Relaxed structures: BaMn2As2O

One point defect at a time was put into BaMn2As2O: As-on-Mn antisite; H interstitial. The perfect cell has 24 atoms. Its lattice was held, and the atoms relaxed.

A neutral As-on-Mn antisite in BaMn2As2O (P4/mmm), 24-atom cell, spin-polarized, relaxed in PBEsol:
{"group": "Fmmm", "cell": {"a": 8.077, "b": 8.077, "c": 26.015}, "sites": [["As", "4b", 0, 0, 0.5], ["As", "16m", 0, 0.2387, 0.0627], ["As", "16m", 0, 0.2487, 0.189], ["Ba", "16n", 0.2468, 0, 0.3739], ["Mn", "4a", 0, 0, 0], ["Mn", "8e", 0.25, 0.25, 0], ["Mn", "8f", 0.25, 0.25, 0.25], ["Mn", "8i", 0, 0, 0.2495], ["O", "8d", 0.25, 0, 0.25], ["O", "8g", 0.2372, 0, 0]]}

A neutral H interstitial in BaMn2As2O (P4/mmm), 24-atom cell, spin-polarized, relaxed in PBEsol:
25
Lattice="4.0386 4.0386 0 4.0386 -4.0386 0 0 4.0386 -13.0075" pbc="T T T"
Ba 0.07 4.039 -12.921
Ba 4.13 4.039 -12.921
As 2.1 2.023 -11.262
As 6.139 2.016 -11.262
O 4.118 0 -9.679
Mn 4.12 2.019 -9.677
Mn 2.1 4.039 -9.673
O 4.121 4.038 -9.679
Mn 6.139 4.038 -9.672
Mn 4.119 6.058 -9.677
As 2.1 2.019 -8.083
As 6.139 2.019 -8.082
Ba 4.123 0 -6.427
Ba 4.116 4.039 -6.427
As 2.1 2.029 -4.789
As 6.139 2.01 -4.788
Mn 2.1 0 -3.253
Mn 4.119 -2.019 -3.204
O 4.18 0 -3.216
Mn 6.139 0 -3.189
Mn 4.119 2.019 -3.204
O 4.059 4.039 -3.216
As 2.1 1.921 -1.628
As 6.139 2.118 -1.627
H 6.139 0 -1.543
